Relaxed structures from a DFT study of interstitial O in a stack of monoclinic HfO2(010) between Mo(110) electrodes with 5.6 more O per nm²

They can include metastable forms and reference structures, such as a clean host or a free molecule. Learned potentials proposed many of the starting structures, and made any amorphous part.

A periodic cell (Hf56Mo75O125), relaxed in r2SCAN:
256
Lattice="10.59 0 0 -1.6816 10.0883 0 -0.1836 -0.7258 30.254" pbc="T T T"
Mo -0.344 3.8 0.03
Mo 2.51 4.377 0.004
Mo 7.562 0.506 0.099
Mo 4.977 2.477 0.056
Mo 7.661 3.111 0.094
Mo 7.784 5.708 0.07
Mo -0.047 6.541 0.063
Mo 8.088 8.36 0.054
Mo 0.169 9.12 0.128
Mo 1.012 2.748 2.132
Mo 3.987 6.138 2.14
Mo 4.221 8.798 2.122
Mo 0.765 0.073 2.156
Mo 3.478 0.72 2.195
Mo 6.181 1.399 2.155
Mo 8.956 2.107 2.237
Mo 3.75 3.433 2.159
Mo 9.132 4.813 2.238
Mo 1.274 5.439 2.162
Mo 6.645 6.8 2.238
Mo 1.523 8.114 2.211
Mo 6.983 9.507 2.158
Mo 6.441 4.109 2.254
Mo -1.199 7.461 2.253
Mo 7.413 0.423 4.39
Mo 10.117 1.093 4.388
Mo 2.249 1.764 4.383
Mo 4.948 2.43 4.378
Mo 7.663 3.112 4.388
Mo -0.198 3.787 4.414
Mo 2.507 4.469 4.375
Mo 5.184 5.117 4.415
Mo 7.921 5.79 4.438
Mo 0.047 6.463 4.432
Mo 2.76 7.146 4.401
Mo 5.472 7.812 4.4
Mo 8.191 8.488 4.43
Mo 0.299 9.151 4.428
Mo 3.025 9.823 4.371
Mo 6.202 1.4 6.518
Mo 1.06 2.783 6.54
Mo 0.77 0.05 6.65
Mo 3.496 0.762 6.59
Mo 8.922 2.082 6.604
Mo 3.721 3.454 6.643
Mo 6.406 4.104 6.569
Mo 9.17 4.79 6.629
Mo 6.675 6.791 6.623
Mo 1.525 8.152 6.628
Mo 4.246 8.828 6.615
Mo 6.959 9.466 6.625
Mo 1.27 5.475 6.665
Mo 3.963 6.142 6.66
Mo -1.2 7.44 6.684
Mo 3.063 9.854 8.648
Mo 10.202 1.307 8.676
Mo 5.027 2.378 8.722
Mo 7.584 2.955 8.695
Mo 7.867 5.646 8.738
Mo 0.253 9.207 8.732
Mo 7.408 0.404 8.839
Mo 2.247 1.743 8.789
Mo 2.417 4.32 8.822
Mo 5.279 5.115 8.839
Mo 5.458 7.785 8.848
Mo -0.204 3.916 8.863
Mo 0.08 6.552 8.943
Mo 2.702 7.248 8.887
Mo 8.004 8.448 8.91
O 9.327 0.101 9.988
O 3.553 5.461 10.065
O 9.423 5.426 10.211
O -0.924 8.146 10.226
O -0.25 2.542 10.543
O 2.39 2.916 10.544
O 4.069 7.919 10.537
O 2.132 0.266 10.626
O 6.524 5.273 10.611
O 6.808 7.867 10.585
O 5 2.79 10.695
O 7.756 2.949 10.691
O 1.37 7.119 10.651
O 7.016 0.369 10.937
Hf 8.799 1.421 11.542
Hf 3.646 1.482 11.509
Hf 8.05 6.429 11.535
Hf 2.924 6.45 11.746
Hf 0.298 8.683 11.896
Hf 0.968 3.434 11.972
Hf 6.33 3.635 11.99
Hf 5.472 8.743 11.983
O 2.075 9.714 12.484
O 2.614 4.686 12.635
O 8.878 -0.303 12.693
O 7.966 4.804 12.748
O -1.176 7.36 12.88
O -0.41 2.244 13.057
O 2.254 2.195 13.052
O 4.89 2.292 13.12
O 6.761 7.305 13.12
O 4.123 7.385 13.096
O 7.549 2.294 13.157
O 1.492 7.356 13.172
O 0.067 4.751 13.315
O 5.299 4.822 13.353
O -0.646 9.759 13.4
O 6.295 -0.305 13.566
Hf 3.675 3.693 14.125
Hf 8.974 3.69 14.122
Hf 8.172 8.705 14.077
Hf 2.866 8.774 14.167
Hf 0.159 6.439 14.534
Hf 0.976 1.362 14.58
Hf 6.268 1.437 14.601
Hf 5.467 6.473 14.581
O 9.853 0.337 15.23
O 4.491 0.404 15.232
O 3.71 5.42 15.232
O 9.033 5.405 15.238
O 2.397 2.793 15.578
O 7.71 2.819 15.632
O -1.043 7.834 15.635
O 1.591 7.862 15.646
O 6.893 7.862 15.614
O -0.236 2.801 15.673
O 5.039 2.846 15.715
O 4.235 7.856 15.703
O 1.076 5.396 16.008
O 6.375 5.399 16.038
O 1.882 0.363 16.086
O 7.172 0.391 16.114
Hf 3.621 1.439 16.746
Hf 8.936 1.415 16.717
Hf 2.805 6.468 16.722
Hf 8.105 6.467 16.709
Hf 1.046 3.675 17.142
Hf 0.223 8.701 17.149
Hf 6.353 3.677 17.167
Hf 5.521 8.724 17.163
O 3.644 -0.318 17.822
O 8.948 -0.32 17.817
O 2.79 4.719 17.807
O 8.091 4.734 17.82
O -0.372 2.285 18.193
O 4.921 2.282 18.215
O -1.206 7.336 18.176
O 4.083 7.331 18.207
O 2.266 2.293 18.268
O 7.573 2.288 18.28
O 1.439 7.322 18.282
O 6.737 7.326 18.273
O 0.148 4.729 18.634
O 1.008 -0.33 18.667
O 6.299 -0.333 18.68
O 5.438 4.733 18.651
Hf 3.701 3.69 19.314
Hf 8.998 3.68 19.303
Hf 2.863 8.721 19.313
Hf 8.164 8.72 19.308
Hf 0.992 1.408 19.744
Hf 5.445 6.471 19.745
Hf 6.292 1.416 19.751
Hf 0.157 6.454 19.751
O 4.549 0.364 20.419
O 9.842 0.369 20.405
O 3.703 5.419 20.411
O 9.003 5.418 20.4
O 2.425 2.8 20.786
O 7.719 2.813 20.779
O 1.582 7.858 20.793
O 6.873 7.866 20.783
O -0.226 2.808 20.86
O 5.067 2.809 20.862
O -1.064 7.849 20.864
O 4.227 7.847 20.89
O 1.066 5.407 21.235
O 6.361 5.419 21.225
O 1.9 0.368 21.255
O 7.198 0.375 21.255
Hf 3.64 1.411 21.901
Hf 8.941 1.428 21.901
Hf 2.796 6.471 21.917
Hf 8.09 6.475 21.893
Hf 1.062 3.655 22.333
Hf 6.353 3.682 22.316
Hf 0.226 8.71 22.338
Hf 5.504 8.725 22.346
O 3.637 -0.31 23.041
O 8.937 -0.304 23.018
O 2.788 4.729 23.003
O 8.085 4.743 22.986
O -0.356 2.269 23.382
O 4.924 2.277 23.367
O 7.574 2.291 23.418
O -1.212 7.339 23.383
O 1.431 7.328 23.435
O 4.062 7.344 23.425
O 6.722 7.334 23.433
O 2.28 2.278 23.462
O 6.264 -0.315 23.83
O 0.147 4.726 23.797
O 5.426 4.732 23.794
O 1.028 -0.321 23.854
Hf 3.702 3.673 24.469
Hf 9.001 3.692 24.459
Hf 8.185 8.741 24.469
Hf 2.866 8.757 24.534
Hf 6.274 1.442 24.904
Hf 0.178 6.428 24.918
Hf 5.45 6.448 24.919
Hf 1.035 1.383 24.983
O 3.762 5.344 25.645
O 9.047 5.398 25.622
O 9.953 0.303 25.687
O 4.61 0.355 25.733
O 7.682 2.864 25.889
O 1.603 7.798 25.93
O 6.928 7.873 25.917
O -0.268 2.792 25.992
O 2.405 2.846 25.963
O 5.079 2.816 25.995
O -1.013 7.845 26.075
O 4.251 7.766 26.183
O 7.291 0.339 26.275
O 6.427 5.454 26.343
O 1.116 5.376 26.383
O 2.085 0.357 26.478
Hf 8.883 1.494 27.04
Hf 3.687 1.663 27.143
Hf 2.807 6.349 27.134
Hf 8.138 6.509 27.117
Hf 0.298 8.645 27.433
Hf 5.663 8.755 27.382
Hf 0.896 3.607 27.537
Hf 6.405 3.741 27.491
O 7.443 2.245 28.327
O 7.861 4.932 28.304
O 8.664 -0.097 28.42
O -0.361 1.985 28.506
O 4.747 3.042 28.5
O 6.776 7.398 28.483
O 1.968 7.784 28.457
O 2.185 2.354 28.552
O 2.205 4.904 28.552
O -0.942 7.282 28.65
O 3.963 0.467 28.816
O -0.338 4.502 28.805
O 4.235 6.071 28.846
O 1.14 -0.268 28.941
O 4.484 8.791 29.051
Mo 9.957 0.447 30.055
Mo 2.224 0.961 30.189
Mo 4.997 4.456 30.201
Mo 2.461 6.338 30.173
Mo 5.387 7.087 30.191
Mo 2.662 9.008 30.194

A periodic cell (Hf56Mo75O125), relaxed in r2SCAN:
256
Lattice="10.59 0 0 -1.6816 10.0883 0 -0.1836 -0.7258 30.254" pbc="T T T"
Mo 5.003 2.476 -0.002
Mo -0.269 3.821 0.016
Mo 2.458 4.386 0.022
Mo -0.028 6.548 0.046
Mo 7.562 0.489 0.106
Mo 2.222 1.752 0.057
Mo 7.604 3.097 0.095
Mo 7.768 5.702 0.071
Mo 8.087 8.364 0.057
Mo 0.196 9.159 0.122
Mo 1.015 2.733 2.148
Mo 3.981 6.141 2.133
Mo 4.207 8.803 2.112
Mo 0.741 0.046 2.179
Mo 3.468 0.744 2.159
Mo 6.169 1.395 2.158
Mo 8.946 2.115 2.23
Mo 3.76 3.445 2.151
Mo 9.136 4.801 2.217
Mo 1.265 5.448 2.195
Mo 6.642 6.8 2.244
Mo -1.205 7.456 2.237
Mo 1.521 8.121 2.217
Mo 6.974 9.508 2.163
Mo 6.428 4.11 2.259
Mo 7.401 0.425 4.386
Mo 10.107 1.095 4.394
Mo 2.241 1.766 4.383
Mo 4.935 2.425 4.373
Mo 7.657 3.114 4.385
Mo -0.218 3.79 4.432
Mo 2.5 4.466 4.371
Mo 5.18 5.117 4.415
Mo 7.912 5.795 4.434
Mo 0.035 6.464 4.431
Mo 2.756 7.149 4.404
Mo 5.461 7.811 4.398
Mo 8.181 8.487 4.439
Mo 0.295 9.154 4.42
Mo 3.017 9.821 4.371
Mo 6.195 1.402 6.518
Mo 1.055 2.784 6.542
Mo 0.764 0.051 6.65
Mo 3.49 0.76 6.591
Mo 8.907 2.078 6.611
Mo 3.714 3.454 6.644
Mo 6.398 4.105 6.564
Mo 9.164 4.787 6.625
Mo 6.67 6.791 6.626
Mo 1.517 8.15 6.628
Mo 4.24 8.83 6.614
Mo 6.95 9.465 6.627
Mo 1.262 5.479 6.669
Mo 3.955 6.142 6.658
Mo -1.208 7.44 6.685
Mo 3.053 9.855 8.645
Mo 10.198 1.307 8.675
Mo 5.023 2.381 8.72
Mo 7.579 2.96 8.693
Mo 7.855 5.643 8.74
Mo 0.248 9.204 8.735
Mo 7.398 0.402 8.841
Mo 2.242 1.74 8.791
Mo 2.416 4.317 8.821
Mo 5.271 5.119 8.839
Mo -0.21 3.915 8.861
Mo 0.078 6.549 8.943
Mo 2.693 7.248 8.888
Mo 5.452 7.787 8.854
Mo 7.999 8.449 8.91
O 9.32 0.103 9.987
O 3.548 5.463 10.064
O 9.419 5.426 10.21
O -0.931 8.144 10.233
O -0.251 2.543 10.544
O 2.389 2.916 10.543
O 4.065 7.919 10.538
O 2.131 0.266 10.625
O 6.524 5.274 10.608
O 6.803 7.868 10.584
O 4.998 2.792 10.694
O 7.755 2.946 10.689
O 1.366 7.115 10.653
O 7.012 0.371 10.94
Hf 8.799 1.421 11.544
Hf 3.648 1.482 11.51
Hf 8.053 6.433 11.534
Hf 2.923 6.45 11.748
Hf 0.298 8.682 11.897
Hf 0.967 3.434 11.973
Hf 6.331 3.635 11.989
Hf 5.471 8.745 11.984
O 2.076 9.714 12.483
O 2.615 4.686 12.634
O 8.879 -0.303 12.693
O 7.969 4.805 12.743
O -1.174 7.36 12.881
O -0.409 2.244 13.057
O 2.254 2.195 13.051
O 4.892 2.292 13.119
O 6.763 7.306 13.12
O 4.124 7.386 13.096
O 7.549 2.296 13.156
O 1.493 7.357 13.172
O 0.07 4.751 13.315
O 5.301 4.823 13.351
O -0.645 9.759 13.4
O 6.297 -0.304 13.568
Hf 3.677 3.694 14.126
Hf 8.976 3.692 14.122
Hf 8.174 8.706 14.079
Hf 2.867 8.775 14.168
Hf 0.162 6.44 14.537
Hf 0.978 1.362 14.581
Hf 6.27 1.438 14.602
Hf 5.47 6.473 14.581
O 9.855 0.337 15.229
O 4.494 0.405 15.232
O 3.712 5.42 15.232
O 9.035 5.406 15.237
O 2.4 2.793 15.577
O 7.713 2.819 15.631
O -1.04 7.835 15.636
O 1.594 7.862 15.647
O 6.896 7.862 15.614
O -0.233 2.802 15.674
O 5.042 2.846 15.714
O 4.238 7.856 15.703
O 1.079 5.396 16.009
O 6.378 5.399 16.039
O 1.885 0.363 16.087
O 7.176 0.392 16.114
Hf 3.624 1.439 16.748
Hf 8.939 1.416 16.718
Hf 2.809 6.468 16.724
Hf 8.108 6.467 16.711
Hf 1.05 3.675 17.143
Hf 6.357 3.677 17.167
Hf 0.227 8.701 17.151
Hf 5.525 8.724 17.164
O 3.649 -0.319 17.82
O 8.954 -0.321 17.817
O 2.796 4.718 17.807
O 8.095 4.733 17.82
O -0.367 2.285 18.194
O 4.926 2.282 18.214
O -1.202 7.335 18.178
O 4.088 7.33 18.207
O 2.27 2.292 18.268
O 7.578 2.288 18.279
O 1.444 7.321 18.283
O 6.741 7.326 18.272
O 0.154 4.729 18.636
O 1.014 -0.331 18.669
O 6.304 -0.334 18.68
O 5.443 4.732 18.651
Hf 3.706 3.688 19.316
Hf 9.003 3.68 19.305
Hf 2.867 8.72 19.315
Hf 8.17 8.72 19.309
Hf 0.997 1.407 19.747
Hf 5.451 6.47 19.746
Hf 6.298 1.415 19.751
Hf 0.163 6.453 19.754
O 4.552 0.365 20.415
O 9.846 0.37 20.404
O 3.708 5.418 20.412
O 9.007 5.418 20.401
O 2.43 2.799 20.787
O 7.725 2.812 20.779
O 1.587 7.854 20.794
O 6.88 7.864 20.782
O -0.221 2.808 20.863
O 5.073 2.809 20.86
O -1.058 7.848 20.869
O 4.232 7.846 20.888
O 1.071 5.404 21.237
O 6.366 5.42 21.227
O 1.901 0.368 21.259
O 7.205 0.373 21.254
Hf 3.645 1.409 21.902
Hf 8.947 1.429 21.903
Hf 2.801 6.467 21.919
Hf 8.098 6.475 21.898
Hf 1.069 3.654 22.338
Hf 6.358 3.682 22.317
Hf 0.232 8.709 22.344
Hf 5.513 8.721 22.343
O 3.648 -0.319 23.025
O 8.95 -0.306 23.017
O 2.796 4.725 23.006
O 8.093 4.741 22.986
O -0.347 2.267 23.386
O 4.93 2.278 23.363
O 7.582 2.289 23.414
O -1.206 7.34 23.393
O 1.437 7.323 23.44
O 4.07 7.337 23.422
O 6.729 7.333 23.432
O 2.288 2.273 23.465
O 6.277 -0.324 23.826
O 0.156 4.727 23.802
O 5.433 4.729 23.797
O 1.044 -0.325 23.869
Hf 3.705 3.665 24.477
Hf 9.011 3.693 24.461
Hf 8.193 8.746 24.473
Hf 2.869 8.752 24.531
Hf 6.277 1.435 24.894
Hf 0.185 6.426 24.932
Hf 5.453 6.449 24.914
Hf 1.045 1.389 24.992
O 3.77 5.341 25.65
O 9.05 5.401 25.622
O 9.96 0.304 25.694
O 4.603 0.361 25.683
O 7.687 2.865 25.886
O 1.604 7.8 25.936
O 6.932 7.875 25.916
O -0.262 2.794 25.997
O 2.402 2.847 25.967
O 5.089 2.809 25.995
O -1.008 7.842 26.108
O 4.253 7.764 26.183
O 7.29 0.341 26.275
O 6.438 5.457 26.337
O 1.121 5.37 26.392
O 2.097 0.356 26.494
Hf 8.884 1.5 27.037
Hf 2.807 6.341 27.134
Hf 8.136 6.506 27.117
Hf 3.712 1.644 27.155
Hf 5.664 8.756 27.377
Hf 6.407 3.742 27.479
Hf 0.306 8.659 27.45
Hf 0.919 3.581 27.56
O 7.445 2.255 28.327
O 7.846 4.937 28.312
O 8.652 -0.087 28.424
O -0.36 1.99 28.499
O 4.741 3.092 28.499
O 6.789 7.404 28.478
O 1.977 7.777 28.458
O 2.237 2.313 28.575
O 2.207 4.895 28.557
O 4.237 0.449 28.696
O -0.931 7.284 28.709
O -0.365 4.516 28.776
O 4.237 6.061 28.86
O 1.107 -0.253 28.956
O 4.512 8.748 29.066
Mo 9.917 0.453 30.061
Mo 5.008 4.462 30.195
Mo 2.436 6.345 30.176
Mo 5.388 7.09 30.197
Mo 2.65 9.045 30.161

A periodic cell (Hf56Mo75O125), relaxed in r2SCAN:
256
Lattice="10.59 0 0 -1.6816 10.0883 0 -0.1836 -0.7258 30.254" pbc="T T T"
Mo -0.348 3.797 0.031
Mo 2.512 4.377 0.005
Mo 7.561 0.504 0.101
Mo 4.976 2.476 0.058
Mo 7.661 3.109 0.096
Mo 7.782 5.707 0.072
Mo -0.047 6.539 0.065
Mo 8.087 8.357 0.057
Mo 0.167 9.12 0.131
Mo 1.01 2.745 2.134
Mo 3.986 6.136 2.142
Mo 4.221 8.796 2.123
Mo 0.764 0.072 2.159
Mo 3.477 0.718 2.197
Mo 6.179 1.397 2.156
Mo 8.955 2.105 2.239
Mo 3.749 3.43 2.161
Mo 9.131 4.81 2.24
Mo 1.274 5.436 2.163
Mo 6.645 6.797 2.239
Mo 1.523 8.112 2.212
Mo 6.983 9.505 2.159
Mo 6.439 4.107 2.256
Mo -1.199 7.458 2.255
Mo 7.412 0.42 4.392
Mo 10.115 1.09 4.39
Mo 2.248 1.761 4.385
Mo 4.947 2.427 4.38
Mo 7.661 3.108 4.39
Mo -0.199 3.784 4.416
Mo 2.506 4.466 4.377
Mo 5.183 5.114 4.417
Mo 7.92 5.787 4.44
Mo 0.046 6.46 4.434
Mo 2.759 7.143 4.403
Mo 5.47 7.809 4.402
Mo 8.19 8.485 4.432
Mo 0.298 9.148 4.43
Mo 3.024 9.82 4.372
Mo 6.2 1.397 6.519
Mo 1.059 2.781 6.542
Mo 3.495 0.759 6.592
Mo 8.921 2.079 6.606
Mo 3.72 3.451 6.646
Mo 6.404 4.101 6.571
Mo 9.169 4.786 6.63
Mo 6.674 6.788 6.625
Mo 1.523 8.149 6.63
Mo 4.245 8.825 6.617
Mo 6.957 9.463 6.627
Mo 0.769 0.047 6.651
Mo 1.269 5.472 6.667
Mo 3.961 6.139 6.662
Mo -1.201 7.437 6.686
Mo 3.061 9.851 8.649
Mo 10.201 1.304 8.677
Mo 5.026 2.375 8.724
Mo 7.583 2.952 8.696
Mo 7.866 5.643 8.74
Mo 0.252 9.203 8.734
Mo 7.407 0.401 8.841
Mo 2.246 1.74 8.792
Mo 2.416 4.316 8.824
Mo 5.277 5.112 8.841
Mo 5.457 7.783 8.85
Mo -0.204 3.913 8.865
Mo 0.079 6.55 8.945
Mo 2.701 7.245 8.89
Mo 8.003 8.445 8.912
O 9.325 0.099 9.989
O 3.552 5.459 10.067
O 9.422 5.424 10.214
O -0.926 8.143 10.23
O -0.25 2.539 10.545
O 2.389 2.914 10.546
O 4.068 7.917 10.539
O 2.132 0.264 10.627
O 6.524 5.271 10.612
O 6.806 7.865 10.586
O 4.999 2.79 10.697
O 7.755 2.947 10.692
O 1.37 7.116 10.654
O 7.015 0.368 10.939
Hf 8.798 1.419 11.544
Hf 3.646 1.481 11.512
Hf 8.051 6.429 11.536
Hf 2.924 6.449 11.749
Hf 0.298 8.681 11.898
Hf 0.966 3.434 11.974
Hf 6.33 3.634 11.992
Hf 5.472 8.742 11.984
O 2.074 9.714 12.486
O 2.613 4.686 12.637
O 8.878 -0.304 12.694
O 7.966 4.803 12.749
O -1.175 7.359 12.882
O -0.411 2.244 13.059
O 2.253 2.195 13.054
O 4.89 2.292 13.122
O 6.761 7.305 13.122
O 4.123 7.385 13.098
O 7.548 2.294 13.158
O 1.491 7.356 13.174
O 0.067 4.751 13.317
O 5.298 4.823 13.353
O -0.647 9.758 13.402
O 6.295 -0.305 13.569
Hf 3.674 3.693 14.127
Hf 8.974 3.69 14.124
Hf 8.172 8.705 14.08
Hf 2.866 8.775 14.169
Hf 0.159 6.439 14.537
Hf 0.976 1.362 14.582
Hf 6.268 1.437 14.603
Hf 5.467 6.473 14.582
O 9.853 0.337 15.232
O 4.492 0.404 15.234
O 3.71 5.42 15.234
O 9.033 5.405 15.24
O 2.397 2.793 15.579
O 7.71 2.819 15.634
O -1.042 7.834 15.637
O 1.592 7.863 15.649
O 6.893 7.862 15.616
O -0.236 2.801 15.675
O 5.039 2.846 15.716
O 4.235 7.856 15.705
O 1.076 5.396 16.01
O 6.375 5.398 16.04
O 1.883 0.363 16.088
O 7.173 0.392 16.116
Hf 3.622 1.44 16.748
Hf 8.936 1.415 16.719
Hf 2.806 6.469 16.724
Hf 8.105 6.467 16.711
Hf 1.047 3.675 17.143
Hf 6.353 3.677 17.169
Hf 0.223 8.702 17.151
Hf 5.521 8.724 17.165
O 3.644 -0.318 17.824
O 8.949 -0.32 17.819
O 2.791 4.719 17.809
O 8.091 4.734 17.822
O -0.371 2.285 18.195
O 4.922 2.283 18.217
O -1.206 7.336 18.178
O 4.084 7.331 18.209
O 2.266 2.293 18.269
O 7.574 2.289 18.282
O 1.44 7.322 18.284
O 6.738 7.326 18.274
O 0.148 4.73 18.636
O 1.008 -0.33 18.668
O 6.3 -0.333 18.681
O 5.438 4.733 18.652
Hf 3.701 3.69 19.316
Hf 8.999 3.68 19.305
Hf 2.863 8.722 19.315
Hf 8.165 8.721 19.31
Hf 0.992 1.408 19.746
Hf 5.446 6.472 19.747
Hf 6.293 1.416 19.752
Hf 0.158 6.455 19.752
O 4.549 0.364 20.421
O 9.843 0.37 20.407
O 3.704 5.42 20.413
O 9.003 5.419 20.402
O 2.425 2.801 20.788
O 7.72 2.813 20.781
O 1.583 7.858 20.794
O 6.874 7.866 20.785
O -0.225 2.809 20.861
O 5.067 2.81 20.863
O -1.063 7.85 20.866
O 4.227 7.848 20.891
O 1.067 5.408 21.236
O 6.361 5.419 21.226
O 1.901 0.368 21.256
O 7.198 0.375 21.256
Hf 3.64 1.412 21.903
Hf 8.941 1.429 21.902
Hf 2.797 6.472 21.918
Hf 8.091 6.476 21.894
Hf 1.062 3.656 22.334
Hf 6.354 3.682 22.317
Hf 0.227 8.71 22.34
Hf 5.505 8.725 22.348
O 3.637 -0.309 23.042
O 8.938 -0.303 23.019
O 2.789 4.73 23.004
O 8.086 4.743 22.987
O -0.356 2.269 23.383
O 4.925 2.278 23.368
O 7.575 2.292 23.419
O -1.211 7.339 23.384
O 1.432 7.328 23.436
O 4.062 7.345 23.426
O 6.723 7.334 23.433
O 2.281 2.278 23.464
O 6.265 -0.314 23.832
O 0.147 4.726 23.799
O 5.427 4.733 23.795
O 1.029 -0.321 23.855
Hf 3.703 3.673 24.47
Hf 9.001 3.693 24.46
Hf 8.185 8.742 24.47
Hf 2.866 8.757 24.535
Hf 6.275 1.442 24.906
Hf 0.178 6.428 24.919
Hf 5.451 6.448 24.921
Hf 1.035 1.382 24.983
O 3.763 5.344 25.647
O 9.047 5.399 25.623
O 9.952 0.304 25.688
O 4.61 0.356 25.735
O 7.682 2.865 25.891
O 1.603 7.798 25.93
O 6.929 7.873 25.918
O -0.268 2.793 25.993
O 2.405 2.846 25.965
O 5.079 2.816 25.997
O -1.012 7.846 26.077
O 4.251 7.766 26.185
O 7.29 0.339 26.277
O 6.428 5.453 26.344
O 1.117 5.376 26.384
O 2.084 0.357 26.48
Hf 8.883 1.494 27.041
Hf 3.688 1.663 27.143
Hf 2.807 6.349 27.134
Hf 8.139 6.509 27.118
Hf 0.3 8.645 27.434
Hf 5.663 8.755 27.383
Hf 0.897 3.606 27.537
Hf 6.405 3.742 27.494
O 7.443 2.245 28.328
O 7.862 4.932 28.306
O 8.664 -0.097 28.42
O -0.361 1.985 28.507
O 4.748 3.04 28.502
O 6.777 7.398 28.484
O 1.97 7.783 28.457
O 2.185 2.353 28.554
O 2.205 4.903 28.554
O -0.94 7.281 28.652
O 3.961 0.466 28.818
O -0.336 4.5 28.808
O 4.236 6.069 28.846
O 1.139 -0.269 28.942
O 4.485 8.789 29.052
Mo 9.955 0.445 30.056
Mo 2.226 0.958 30.189
Mo 4.997 4.455 30.202
Mo 2.461 6.337 30.174
Mo 5.387 7.086 30.193
Mo 2.662 9.007 30.195
